Relaxed point defects in HgGa4As4Se (R3m)

Each is one defect in a periodic cell, named by the atoms that it adds and removes. Nearby atoms may have rearranged, and its site needn't be the most stable one. Unless it was free, the lattice is the bulk crystal's, which may come from another functional.

One interstitial Se atom (As28Ga28Hg7Se8, charge -2), loosely relaxed in r2SCAN:
71
Lattice="-8.0882 -7.0046 0 2.022 -10.5069 0 0 -2.3349 16.8491" pbc="T T T"
Hg -0.531 -6.544 0.002
Hg -2.511 -3.535 0.014
Hg -4.134 -14.264 0.128
Hg -1.643 -10.247 0.125
Hg -4.282 -7.513 0.069
As 1.923 -10.559 2.533
As -0.116 -7.004 2.518
As -4.111 -14.044 2.614
As -6.116 -10.511 2.551
As -2.06 -10.497 2.613
As -4.099 -7.049 2.584
As -2.118 -3.533 2.551
Ga -6.168 -15.218 3.289
Ga -4.096 -11.683 3.326
Ga -0.052 -4.691 3.312
Ga -0.049 -11.713 3.387
Ga -6.127 -8.193 3.354
Ga -2.069 -8.18 3.415
Ga -4.087 -4.717 3.373
As -6.127 -15.183 5.766
As -4.073 -11.695 5.786
As -0.026 -11.682 5.832
As -6.099 -8.166 5.801
As -2.058 -8.179 5.849
As -4.071 -4.691 5.828
As -0.034 -4.649 5.768
Ga -4.085 -16.344 6.604
Ga -2.033 -12.854 6.609
Ga -6.11 -12.845 6.58
Ga -4.076 -9.373 6.602
Ga -0.018 -9.348 6.63
Ga -2.01 -5.838 6.62
Ga 0 -2.335 6.611
As -4.045 -16.323 9.041
As -6.087 -12.813 9.034
As -2.003 -12.841 9.046
As -4.036 -9.364 9.034
As 0.034 -2.317 9.045
As 0.018 -9.336 9.074
As -1.975 -5.818 9.052
Ga -4.05 -13.969 9.818
Ga -4 -7.017 9.764
Ga -6.038 -17.51 9.893
Ga -6.04 -10.494 9.929
Ga -1.99 -10.512 9.875
Ga 0.038 -7.014 9.929
Ga -1.96 -3.479 9.854
As -4.007 -13.907 12.232
As -3.953 -6.982 12.161
As -6.042 -17.505 12.332
As -1.968 -10.46 12.323
As -1.93 -3.473 12.279
As -6.035 -10.372 12.394
As 0.16 -7.015 12.385
Ga -4.015 -11.605 13.034
Ga -1.942 -8.09 13.034
Ga -1.971 -15.129 13.069
Ga 0.047 -11.669 13.137
Ga 0.096 -4.666 13.128
Ga -5.808 -15.252 13.344
Ga -5.98 -7.982 13.31
Se -3.589 -16.263 14.526
Se -0.995 -14.465 15.247
Se -3.854 -11.979 15.445
Se -2.546 -8.152 15.409
Se 0.212 -11.285 15.519
Se 0.021 -5.006 15.533
Se -6.268 -8.643 15.734
Se -6.338 -15.209 15.759
Hg -5.957 -12.815 16.844
Hg -0.32 -2.743 16.821

One interstitial As atom (As29Ga28Hg7Se7, charge +1), loosely relaxed in r2SCAN:
71
Lattice="-8.0882 -7.0046 0 2.022 -10.5069 0 0 -2.3349 16.8491" pbc="T T T"
Hg -2.194 -10.59 0.014
Hg -1.729 -3.445 0.005
Hg 1.771 -10.404 0.088
Hg -0.192 -7.163 0.065
Hg -4.04 -14.001 0.748
As -6.061 -10.528 2.539
As -4.062 -6.992 2.524
As -2.021 -3.5 2.541
As -6.083 -17.502 2.593
As -2.044 -10.524 2.554
As -0.02 -7.009 2.583
As -4.059 -14.01 3.158
Ga -6.051 -8.187 3.309
Ga -2.04 -8.186 3.33
Ga 0.005 -4.666 3.34
Ga -0.011 -11.689 3.351
Ga -3.959 -4.721 3.434
Ga -6.156 -15.228 3.482
Ga -4.043 -11.588 3.484
As -0.015 -11.67 5.798
As -6.066 -8.158 5.769
As -2.039 -8.164 5.791
As 0.003 -4.665 5.788
As -6.127 -15.204 5.899
As -4.049 -11.617 5.904
As -4.004 -4.682 5.865
Ga -4.034 -16.346 6.593
Ga -6.066 -12.845 6.593
Ga -2.009 -12.841 6.611
Ga -0.048 -9.362 6.638
Ga -4.041 -9.293 6.636
Ga -1.985 -5.85 6.613
Ga 0.014 -2.326 6.553
As -4.036 -16.335 9.045
As -6.073 -12.849 9.03
As -2.011 -5.827 9.041
As 0.02 -2.322 8.994
As -2.014 -12.831 9.057
As -4.042 -9.312 9.068
As -0.032 -9.341 9.072
Ga -6.063 -17.511 9.79
Ga -4.03 -14.002 9.828
Ga -6.051 -10.526 9.782
Ga -4.021 -6.99 9.842
Ga -0.005 -6.997 9.823
Ga -1.976 -3.487 9.789
Ga -2.028 -10.508 9.864
As -6.057 -17.489 12.238
As -6.046 -10.561 12.217
As -1.945 -3.45 12.231
As -4.027 -13.999 12.287
As -2.02 -10.497 12.318
As -4.025 -6.986 12.287
As -0.047 -6.964 12.261
Ga -6.108 -15.131 12.946
Ga -6.048 -8.238 12.898
Ga -1.919 -15.123 12.959
Ga 0.037 -11.649 13.041
Ga -4.015 -11.685 13.084
Ga -2.013 -8.174 13.089
Ga 0.028 -4.655 13.082
As -4.018 -16.385 15.177
Se -6.354 -15.224 15.349
Se -6.183 -8.405 15.316
Se -1.728 -15.141 15.361
Se -4.083 -11.659 15.51
Se -0.13 -11.718 15.471
Se -2.045 -8.115 15.52
Se 0.172 -4.537 15.505
Hg -6.006 -13.025 16.838
Hg -4.058 -9.254 16.825

One interstitial As atom (As29Ga28Hg7Se7, charge +3), loosely relaxed in r2SCAN:
71
Lattice="-8.0882 -7.0046 0 2.022 -10.5069 0 0 -2.3349 16.8491" pbc="T T T"
Hg -4.033 -7.089 0.066
Hg -4.101 -13.904 0.175
Hg -6.191 -10.837 0.174
Hg -2.674 -10.193 0.15
Hg 0.151 -7.031 0.188
Hg -7.455 -6.569 0.196
Hg -1.965 -4.253 0.213
As -6.054 -17.456 2.604
As -2.075 -10.479 2.587
As -4.053 -6.994 2.595
As -2.014 -3.519 2.618
As -4.029 -13.972 2.684
As -6.11 -10.492 2.661
As -0.003 -7.02 2.694
Ga -0.007 -11.652 3.265
Ga -4.064 -11.644 3.439
Ga -2.046 -8.173 3.415
Ga -6.061 -8.145 3.395
Ga -4.026 -4.683 3.41
Ga -6.038 -15.158 3.462
Ga 0.002 -4.685 3.46
As -0.016 -11.659 5.739
As -6.072 -8.159 5.83
As -2.039 -8.164 5.845
As -4.049 -4.669 5.841
As -6.069 -15.163 5.883
As -4.055 -11.658 5.861
As -0.011 -4.662 5.876
Ga -4.035 -16.344 6.631
Ga -6.06 -12.834 6.642
Ga -2.009 -12.838 6.579
Ga -4.045 -9.332 6.628
Ga -0.006 -9.349 6.598
Ga -2.021 -5.841 6.624
Ga -0.011 -2.311 6.575
As -2.023 -12.833 9.031
As -0.013 -2.309 9.022
As -4.048 -16.342 9.076
As -6.068 -12.829 9.081
As -4.05 -9.325 9.069
As -0.013 -9.337 9.051
As -2.024 -5.833 9.062
Ga -6.073 -17.51 9.823
Ga -4.028 -14.009 9.818
Ga -6.076 -10.49 9.8
Ga -2.019 -10.517 9.814
Ga -4.031 -6.997 9.831
Ga 0.008 -7.004 9.822
Ga -2.01 -3.495 9.77
As -2.014 -3.496 12.229
As -6.084 -17.511 12.293
As -4.03 -14.01 12.291
As -6.072 -10.49 12.262
As -2.026 -10.509 12.283
As -4.036 -6.998 12.293
As 0.009 -6.985 12.295
Ga -6.05 -15.179 13.004
Ga -1.972 -15.167 12.991
Ga -4.044 -11.676 13.006
Ga -0.003 -11.708 13
Ga -6.063 -8.168 12.993
Ga -1.995 -8.175 12.992
Ga -0.001 -4.644 13.006
Se -4.471 -11.652 15.428
Se -1.921 -8.512 15.426
Se -5.786 -7.921 15.418
Se -6.066 -15.273 15.474
Se -1.856 -15.137 15.471
Se -0.102 -11.832 15.485
Se -0.013 -4.497 15.482
As 0.024 -14.028 16.436

One interstitial As atom (As29Ga28Hg7Se7, charge -1), loosely relaxed in r2SCAN:
71
Lattice="-8.0882 -7.0046 0 2.022 -10.5069 0 0 -2.3349 16.8491" pbc="T T T"
Hg -4.378 -13.94 0.026
Hg -5.632 -10.359 0.014
Hg -5.982 -17.33 0.081
Hg -3.738 -5.953 0.28
As -3.212 -3.412 1
As -6.106 -10.613 2.53
As -2.072 -10.61 2.516
As -0.087 -7.128 2.515
As -4.126 -14.134 2.598
As 1.954 -10.618 2.599
As -4.112 -7.131 2.582
As -2.136 -3.655 3.12
Ga -4.071 -11.789 3.333
Ga -0.007 -4.825 3.334
Ga -6.144 -15.277 3.37
Ga -0.076 -11.74 3.443
Ga -6.113 -8.291 3.353
Ga -2.085 -8.298 3.352
Ga -4.197 -4.913 3.606
As -6.14 -15.247 5.837
As -4.088 -11.739 5.791
As -6.131 -8.252 5.821
As -2.062 -8.235 5.81
As -0.026 -4.754 5.812
As -0.056 -11.692 5.888
As -4.182 -4.775 6.002
Ga -6.087 -12.909 6.607
Ga -2.072 -12.902 6.626
Ga -4.072 -9.407 6.577
Ga -2.059 -5.911 6.617
Ga -0.047 -2.414 6.613
Ga -4.164 -16.458 6.706
Ga -0.051 -9.385 6.678
As -6.088 -12.863 9.036
As -4.051 -9.372 9.019
As -4.123 -16.401 9.137
As -2.07 -12.892 9.066
As -0.037 -9.379 9.112
As -2.053 -5.886 9.068
As -0.036 -2.379 9.07
Ga -6.048 -10.526 9.814
Ga 0.002 -7.033 9.839
Ga -6.111 -17.576 9.934
Ga -4.095 -14.038 9.878
Ga -2.05 -10.572 9.863
Ga -4.076 -7.059 9.855
Ga -2.05 -3.551 9.855
As -6.051 -10.542 12.241
As -4.097 -14.038 12.32
As -2.047 -10.611 12.299
As -4.059 -7.074 12.292
As 0.005 -7.073 12.253
As -2.061 -3.562 12.301
As -6.09 -17.579 12.386
Ga 0.008 -4.731 12.941
Ga -2.08 -15.232 13.047
Ga -2.004 -8.284 12.991
Ga -6.072 -15.229 13.14
Ga -0.008 -11.752 13.131
Ga -6.059 -8.236 13.137
Ga -4.061 -11.725 13.186
Se -7.482 -11.328 15.213
Se -1.824 -7.908 15.305
Se -2.234 -15.178 15.393
Se -6.232 -15.024 15.546
Se 0.002 -11.746 15.546
Se -3.867 -11.268 15.551
Se -5.988 -8.095 15.557
Hg -1.243 -5.279 16.501
Hg -2.136 -12.924 16.773
Hg -0.235 -9.389 16.802

One interstitial As atom (As29Ga28Hg7Se7, charge -3), loosely relaxed in r2SCAN:
71
Lattice="-8.0882 -7.0046 0 2.022 -10.5069 0 0 -2.3349 16.8491" pbc="T T T"
Hg -3.865 -13.897 0.11
Hg -1.627 -10.157 0.142
Hg -4.382 -7.667 0.068
Hg -0.61 -6.489 0.086
As 1.941 -10.546 2.482
As -2.098 -3.529 2.532
As -4.089 -14.021 2.617
As -6.107 -10.512 2.557
As -2.064 -10.483 2.624
As -4.089 -7.056 2.574
As -0.123 -7.017 2.575
Ga -6.146 -15.22 3.269
Ga -0.03 -11.695 3.347
Ga -6.124 -8.182 3.342
Ga -0.043 -4.686 3.32
Ga -4.093 -11.68 3.356
Ga -4.073 -4.709 3.357
Ga -2.08 -8.179 3.457
As -6.115 -15.182 5.753
As -4.067 -11.687 5.806
As -0.011 -11.678 5.798
As -6.101 -8.168 5.796
As -4.058 -4.695 5.815
As -0.036 -4.646 5.771
As -2.065 -8.185 5.879
Ga -4.075 -16.346 6.603
Ga -2.011 -12.852 6.588
Ga -6.112 -12.844 6.575
Ga -4.086 -9.368 6.626
Ga -0.01 -9.348 6.623
Ga -2.007 -5.839 6.634
Ga -0.002 -2.335 6.613
As -4.04 -16.328 9.037
As -6.095 -12.82 9.025
As -1.987 -12.845 9.02
As -4.052 -9.372 9.049
As 0.021 -2.331 9.046
As 0.017 -9.345 9.066
As -1.97 -5.842 9.065
Ga -4.04 -13.956 9.787
Ga -4.006 -7.023 9.799
Ga -6.041 -17.521 9.884
Ga -6.056 -10.503 9.938
Ga -1.997 -10.519 9.866
Ga -1.969 -3.506 9.868
Ga 0.047 -7.031 9.951
As -4.005 -13.913 12.177
As -3.947 -6.997 12.198
As -6.071 -17.533 12.308
As -1.979 -10.478 12.31
As -1.972 -3.536 12.296
As -6.051 -10.379 12.399
As 0.173 -7.039 12.412
Ga -4.028 -11.633 13.007
Ga 0.025 -11.719 13.091
Ga -1.932 -8.118 13.058
Ga 0.086 -4.684 13.141
Ga -2.012 -15.147 13.153
Ga -5.999 -7.989 13.311
Ga -5.794 -15.284 13.36
As -3.72 -16.214 14.49
Se -0.986 -14.438 15.322
Se -3.859 -12.08 15.408
Se 0.177 -11.238 15.447
Se -2.607 -8.21 15.405
Se 0.049 -4.96 15.549
Se -6.438 -15.286 15.799
Se -6.166 -8.523 15.756
Hg -0.263 -2.601 16.72
Hg -5.97 -12.928 16.839
Hg -2.468 -5.919 16.824

One interstitial As atom (As29Ga28Hg7Se7, charge +2, atomic moments summing to 0.6 μB), loosely relaxed in r2SCAN:
71
Lattice="-8.0882 -7.0046 0 2.022 -10.5069 0 0 -2.3349 16.8491" pbc="T T T"
Hg -2.452 -10.224 0.085
Hg -4.07 -7.168 0.073
Hg -7.567 -6.594 0.144
Hg -4.054 -13.913 0.152
Hg -6.155 -10.92 0.151
Hg -0.005 -6.985 0.179
Hg -2.01 -4.112 0.178
As -6.049 -17.457 2.596
As -6.097 -10.506 2.637
As -2.069 -10.463 2.59
As -4.055 -6.99 2.597
As -2.021 -3.513 2.624
As -4.044 -13.972 2.666
As -0.014 -7.001 2.688
Ga -0.009 -11.641 3.261
Ga -6.047 -15.157 3.434
Ga -4.054 -11.645 3.423
Ga -6.062 -8.159 3.381
Ga -2.046 -8.163 3.422
Ga -4.042 -4.672 3.4
Ga 0.005 -4.674 3.45
As -0.013 -11.654 5.744
As -6.076 -8.167 5.823
As -4.052 -4.671 5.837
As -6.075 -15.164 5.859
As -4.05 -11.662 5.854
As -2.042 -8.161 5.851
As -0.012 -4.659 5.87
Ga -4.043 -16.346 6.616
Ga -6.061 -12.836 6.63
Ga -2.003 -12.84 6.588
Ga -4.048 -9.336 6.629
Ga -0.007 -9.345 6.605
Ga -2.022 -5.836 6.629
Ga -0.016 -2.314 6.588
As -2.017 -12.839 9.044
As -0.018 -2.313 9.038
As -4.053 -16.335 9.061
As -6.072 -12.827 9.069
As -4.049 -9.325 9.07
As -0.014 -9.335 9.058
As -2.025 -5.824 9.07
Ga -6.069 -17.508 9.832
Ga -4.036 -14.003 9.831
Ga -6.073 -10.491 9.814
Ga -2.02 -10.519 9.837
Ga -4.038 -6.991 9.832
Ga 0.006 -7 9.839
Ga -2.009 -3.497 9.841
As -6.073 -17.505 12.291
As -4.044 -13.998 12.296
As -6.069 -10.493 12.266
As -2.025 -10.498 12.303
As -4.048 -6.993 12.285
As 0.008 -6.984 12.305
As -2.012 -3.497 12.307
Ga -6.056 -15.175 13.038
Ga -2.01 -15.17 13.028
Ga -4.04 -11.666 13.039
Ga 0.008 -11.679 13.038
Ga -6.065 -8.176 13.02
Ga -2.007 -8.157 13.009
Ga 0.027 -4.657 13.065
Se -2.016 -8.412 15.441
Se -5.802 -7.992 15.434
Se -6.101 -15.372 15.478
Se -2.036 -15.143 15.481
Se -4.377 -11.731 15.46
Se 0.014 -11.671 15.501
Se 0.195 -4.587 15.498
As 0.068 -14.046 16.16

One interstitial Hg atom (As28Ga28Hg8Se7, charge +2), loosely relaxed in r2SCAN:
71
Lattice="-8.0882 -7.0046 0 2.022 -10.5069 0 0 -2.3349 16.8491" pbc="T T T"
Hg -6.325 -10.293 0.005
Hg -3.884 -7.185 0.026
Hg -0.034 -0.225 0.032
Hg 0.084 -7.306 0.177
Hg -2.006 -4.041 0.158
Hg -4.06 -14.948 0.403
As -6.108 -10.486 2.52
As -2.024 -10.49 2.511
As -6.082 -17.509 2.559
As -4.048 -7.013 2.558
As -2.049 -3.508 2.602
As -4.065 -14.027 2.704
As -0.007 -6.997 2.652
Ga -0.01 -11.662 3.323
Ga -4.057 -11.618 3.266
Ga -6.069 -8.174 3.335
Ga -6.092 -15.211 3.432
Ga -2.032 -8.189 3.366
Ga -4.022 -4.708 3.406
Ga -0.003 -4.648 3.37
As -4.061 -11.666 5.731
As -0.014 -11.669 5.769
As -6.076 -8.159 5.773
As -2.04 -8.171 5.801
As -4.056 -4.675 5.826
As -0.005 -4.663 5.804
As -6.087 -15.191 5.852
Ga -2.031 -12.831 6.545
Ga -4.042 -16.354 6.597
Ga -6.057 -12.837 6.567
Ga -0.021 -9.353 6.595
Ga -4.056 -9.343 6.561
Ga -2.019 -5.841 6.573
Ga 0.006 -2.325 6.555
As -4.048 -16.333 9.037
As -6.069 -12.821 9.018
As -2.038 -12.813 8.996
As -4.06 -9.33 9.014
As -0.025 -9.335 9.037
As -2.033 -5.817 9.006
As 0.007 -2.308 8.997
Ga -2.01 -3.472 9.733
Ga -6.065 -17.5 9.794
Ga -4.035 -13.998 9.79
Ga -6.064 -10.499 9.812
Ga -2.039 -10.499 9.814
Ga -4.036 -7 9.794
Ga -0.007 -6.988 9.761
As -0.047 -6.931 12.206
As -1.981 -3.413 12.177
As -6.073 -17.461 12.251
As -4.041 -13.966 12.261
As -6.062 -10.46 12.281
As -2.049 -10.463 12.276
As -4.037 -6.958 12.259
Ga -6.128 -15.117 12.931
Ga -1.922 -15.119 12.937
Ga -0.004 -11.613 12.989
Ga -6.057 -8.107 12.995
Ga -2.019 -8.134 13.027
Ga 0.006 -4.615 13.019
Ga -4.041 -11.645 13.074
Se -6.424 -15.058 15.379
Se -1.554 -15.131 15.384
Se 0.147 -11.675 15.42
Se -6.008 -8.465 15.424
Se -0.263 -4.753 15.435
Hg -3.987 -14.996 15.522
Se -4.078 -11.836 15.506
Se -1.917 -8.394 15.451
Hg -1.815 -12.688 16.841

One interstitial Ga atom (As28Ga29Hg7Se7, charge +3), loosely relaxed in r2SCAN:
71
Lattice="-8.0882 -7.0046 0 2.022 -10.5069 0 0 -2.3349 16.8491" pbc="T T T"
Hg -2.385 -10.278 0.116
Hg -4.047 -7.038 0.102
Hg -7.718 -6.81 0.117
Hg -2.019 -3.919 0.113
Hg -4.26 -14.091 0.188
Hg -5.912 -10.759 0.182
Hg 0.058 -6.766 0.183
As -6.074 -17.492 2.6
As -2.047 -10.494 2.602
As -4.057 -6.995 2.615
As -2.028 -3.503 2.598
As -4.045 -13.986 2.675
As -6.09 -10.5 2.668
As -0.01 -7.004 2.671
Ga -0.005 -11.67 3.32
Ga -6.052 -15.179 3.418
Ga -4.046 -11.653 3.429
Ga -6.069 -8.154 3.39
Ga -2.04 -8.178 3.397
Ga -4.027 -4.675 3.395
Ga -0.013 -4.673 3.425
As -6.077 -15.174 5.847
As -0.012 -11.662 5.779
As -6.081 -8.162 5.83
As -2.036 -8.163 5.835
As -4.048 -4.667 5.834
As -4.046 -11.668 5.859
As -0.011 -4.658 5.856
Ga -4.039 -16.343 6.609
Ga -6.063 -12.843 6.611
Ga -2.003 -12.846 6.596
Ga -4.048 -9.333 6.609
Ga -0.006 -9.344 6.596
Ga -2.019 -5.837 6.616
Ga -0.012 -2.322 6.594
As -0.01 -9.337 9.046
As -4.046 -16.338 9.056
As -6.07 -12.834 9.056
As -2.027 -12.833 9.056
As -4.05 -9.329 9.051
As -2.028 -5.84 9.071
As 0 -2.318 9.054
Ga -6.065 -17.501 9.816
Ga -4.04 -14.013 9.814
Ga -6.056 -10.507 9.809
Ga -2.019 -10.503 9.815
Ga -4.045 -7.009 9.826
Ga 0.015 -7.009 9.816
Ga -2.01 -3.502 9.764
As -6.05 -17.5 12.276
As -4.061 -13.991 12.279
As -6.045 -10.491 12.268
As -2.051 -10.49 12.274
As -4.044 -7.026 12.283
As 0.007 -7.029 12.279
As -2.02 -3.499 12.343
Ga -6.047 -15.183 13.029
Ga -2.081 -15.222 13.012
Ga -4.035 -11.679 13.045
Ga -0.001 -11.593 13.007
Ga -6.062 -8.177 13.036
Ga -2.006 -8.174 13.038
Ga 0.094 -4.717 13.009
Ga 0.015 -14.011 15.006
Se -6.062 -15.22 15.481
Se -1.989 -15.158 15.496
Se -0.024 -11.701 15.492
Se -4.259 -11.636 15.47
Se -1.993 -8.364 15.468
Se -5.918 -8.048 15.465
Se 0.007 -4.647 15.494

One interstitial Ga atom (As28Ga29Hg7Se7, charge +1), loosely relaxed in r2SCAN:
71
Lattice="-8.0882 -7.0046 0 2.022 -10.5069 0 0 -2.3349 16.8491" pbc="T T T"
Hg -5.95 -17.29 0.083
Hg -4.511 -13.697 0.085
Hg -1.881 -10.672 0.108
Hg -6.065 -10.592 0.058
Hg -4.009 -7.562 0.075
Hg -0.279 -7.153 0.096
Hg -1.536 -3.155 0.101
Ga -4.034 -4.679 0.239
As -6.061 -17.483 2.609
As -4.119 -13.955 2.596
As -6.073 -10.505 2.594
As -2.022 -10.517 2.63
As -4.047 -7.072 2.59
As -0.04 -7.007 2.614
As -1.968 -3.45 2.598
Ga -4.046 -4.664 3.172
Ga -6.096 -15.17 3.405
Ga -4.05 -11.653 3.419
Ga 0.026 -11.646 3.418
Ga -6.075 -8.187 3.394
Ga -2.016 -8.199 3.427
Ga 0.021 -4.679 3.398
As -4.057 -4.659 5.706
As -6.077 -15.168 5.846
As -6.077 -8.171 5.838
As -0.008 -4.669 5.843
As -4.054 -11.663 5.858
As -0.001 -11.656 5.855
As -2.031 -8.169 5.862
Ga -4.022 -16.335 6.59
Ga -2.014 -12.861 6.598
Ga -6.063 -12.843 6.638
Ga -4.043 -9.336 6.639
Ga -2.048 -5.821 6.595
Ga 0.002 -2.339 6.63
Ga 0.005 -9.334 6.651
As -4.041 -16.339 9.051
As -6.071 -12.831 9.086
As -2.032 -12.842 9.059
As -4.042 -9.324 9.085
As -0.001 -9.329 9.093
As -2.04 -5.815 9.053
As -0.005 -2.333 9.08
Ga -6.05 -17.515 9.863
Ga -4.036 -14.022 9.859
Ga -6.05 -10.498 9.863
Ga -2.012 -10.508 9.865
Ga -4.035 -6.995 9.868
Ga -0.012 -6.991 9.854
Ga -2.025 -3.499 9.869
As -6.057 -17.518 12.328
As -4.029 -14.014 12.319
As -6.069 -10.498 12.319
As -2.016 -10.503 12.333
As -4.039 -7.002 12.325
As -0.014 -7.007 12.31
As -2.033 -3.499 12.335
Ga -6.051 -15.175 13.048
Ga -4.036 -11.677 13.047
Ga -2.009 -15.192 13.132
Ga 0.014 -11.679 13.11
Ga -6.045 -8.173 13.117
Ga -2.016 -8.181 13.129
Ga 0.005 -4.683 13.05
Se -6.383 -15.176 15.457
Se -3.973 -11.952 15.459
Se 0.003 -11.726 15.544
Se -5.953 -8.1 15.543
Se 0.225 -4.462 15.459
Se -2.041 -15.274 15.564
Se -2.07 -8.079 15.555

One interstitial Ga atom (As28Ga29Hg7Se7, charge +2, atomic moments summing to 0.6 μB), relaxed in r2SCAN:
71
Lattice="-8.0882 -7.0046 0 2.022 -10.5069 0 0 -2.3349 16.8491" pbc="T T T"
Hg -5.97 -10.753 0.137
Hg -2.292 -10.306 0.1
Hg -4.052 -7.066 0.081
Hg -7.794 -6.815 0.097
Hg 0.012 -6.826 0.15
Hg -2.019 -3.84 0.097
Hg -4.183 -14.064 0.153
As -6.069 -17.491 2.599
As -6.082 -10.504 2.638
As -2.045 -10.489 2.604
As -4.053 -6.994 2.599
As -2.027 -3.499 2.598
As -4.05 -13.99 2.658
As -0.011 -6.998 2.655
Ga -0.002 -11.665 3.327
Ga -6.056 -15.175 3.408
Ga -4.047 -11.655 3.413
Ga -6.063 -8.161 3.378
Ga -2.036 -8.172 3.396
Ga -4.031 -4.673 3.385
Ga -0.004 -4.669 3.412
As -6.077 -15.172 5.841
As -4.048 -11.668 5.846
As -0.011 -11.663 5.786
As -6.077 -8.163 5.821
As -2.036 -8.163 5.834
As -4.046 -4.665 5.827
As -0.013 -4.654 5.847
Ga -4.037 -16.342 6.602
Ga -6.065 -12.84 6.609
Ga -2.008 -12.843 6.599
Ga -4.047 -9.335 6.61
Ga -0.006 -9.343 6.599
Ga -2.019 -5.836 6.619
Ga -0.007 -2.319 6.6
As -4.047 -16.336 9.049
As -0.008 -9.336 9.048
As -6.074 -12.838 9.054
As -2.025 -12.837 9.052
As -4.05 -9.332 9.054
As -2.028 -5.837 9.066
As -0.003 -2.323 9.052
Ga -6.061 -17.507 9.816
Ga -4.04 -14.01 9.82
Ga -6.059 -10.509 9.816
Ga -2.019 -10.507 9.819
Ga -4.043 -7.005 9.825
Ga 0.007 -7.007 9.826
Ga -2.013 -3.501 9.816
As -6.044 -17.498 12.275
As -4.062 -13.991 12.283
As -6.045 -10.501 12.275
As -2.042 -10.486 12.278
As -4.055 -7.02 12.282
As 0.004 -7.026 12.29
As -2.018 -3.502 12.354
Ga -6.051 -15.181 13.041
Ga -2.079 -15.217 13.04
Ga 0.009 -11.597 13.023
Ga -6.062 -8.188 13.045
Ga -2.017 -8.165 13.044
Ga 0.085 -4.716 13.047
Ga -4.026 -11.674 13.056
Ga 0.015 -14.011 15.014
Se -6.074 -15.257 15.481
Se -2.049 -15.168 15.534
Se -4.206 -11.671 15.48
Se -0.003 -11.637 15.516
Se -2.03 -8.307 15.47
Se -5.94 -8.087 15.469
Se 0.058 -4.674 15.542

Se in place of one As atom (As27Ga28Hg7Se8, charge +1), relaxed in r2SCAN:
70
Lattice="-8.0882 -7.0046 0 2.022 -10.5069 0 0 -2.3349 16.8491" pbc="T T T"
Hg -4.063 -13.955 0.034
Hg -2.03 -10.565 0.032
Hg -6.004 -10.521 0.034
Hg -3.993 -7.084 0.033
Hg 0.01 -6.924 0.03
Hg -2.089 -3.546 0.036
Se -6.078 -17.502 2.467
As -4.052 -14.003 2.569
As -6.079 -10.507 2.57
As -2.04 -10.499 2.569
As -4.05 -6.975 2.568
As -0.029 -7.003 2.564
As -2.017 -3.503 2.569
Ga -6.074 -15.122 3.375
Ga -4.048 -11.679 3.385
Ga -0.043 -11.697 3.376
Ga -6.016 -8.196 3.373
Ga -2.033 -8.177 3.375
Ga -4.037 -4.653 3.377
Ga 0.009 -4.679 3.38
As -6.076 -15.184 5.821
As -4.051 -11.67 5.832
As 0.008 -11.66 5.821
As -6.087 -8.158 5.818
As -2.033 -8.165 5.827
As -4.049 -4.662 5.828
As -0.007 -4.667 5.828
Ga -4.036 -16.34 6.622
Ga -6.063 -12.844 6.619
Ga -2.012 -12.841 6.617
Ga -4.045 -9.338 6.617
Ga -0.003 -9.337 6.628
Ga -2.018 -5.838 6.627
Ga 0.006 -2.342 6.624
As -4.048 -16.339 9.073
As -6.068 -12.841 9.073
As -2.018 -12.841 9.071
As -4.05 -9.335 9.071
As 0 -9.336 9.078
As -2.025 -5.831 9.079
As 0.001 -2.333 9.076
Ga -6.055 -17.519 9.877
Ga -4.033 -14.012 9.868
Ga -6.057 -10.512 9.875
Ga -2.013 -10.51 9.861
Ga -4.037 -7.007 9.867
Ga 0.009 -7.006 9.87
Ga -2.007 -3.503 9.88
As -6.06 -17.52 12.34
As -4.037 -14.007 12.329
As -6.066 -10.509 12.34
As -2.022 -10.506 12.322
As -4.034 -7.007 12.325
As 0.007 -7.012 12.329
As -2.014 -3.502 12.344
Ga -6.045 -15.187 13.1
Ga -2.006 -15.186 13.101
Ga -4.029 -11.68 13.102
Ga 0.008 -11.679 13.113
Ga -6.041 -8.178 13.112
Ga -2.005 -8.183 13.108
Ga 0.015 -4.688 13.114
Se -6.063 -15.172 15.523
Se -2.021 -15.183 15.523
Se -4.031 -11.696 15.523
Se -0.077 -11.608 15.54
Se -2.034 -8.181 15.527
Se -5.964 -8.121 15.539
Se -0.007 -4.781 15.541
Hg 0.012 -2.344 16.44
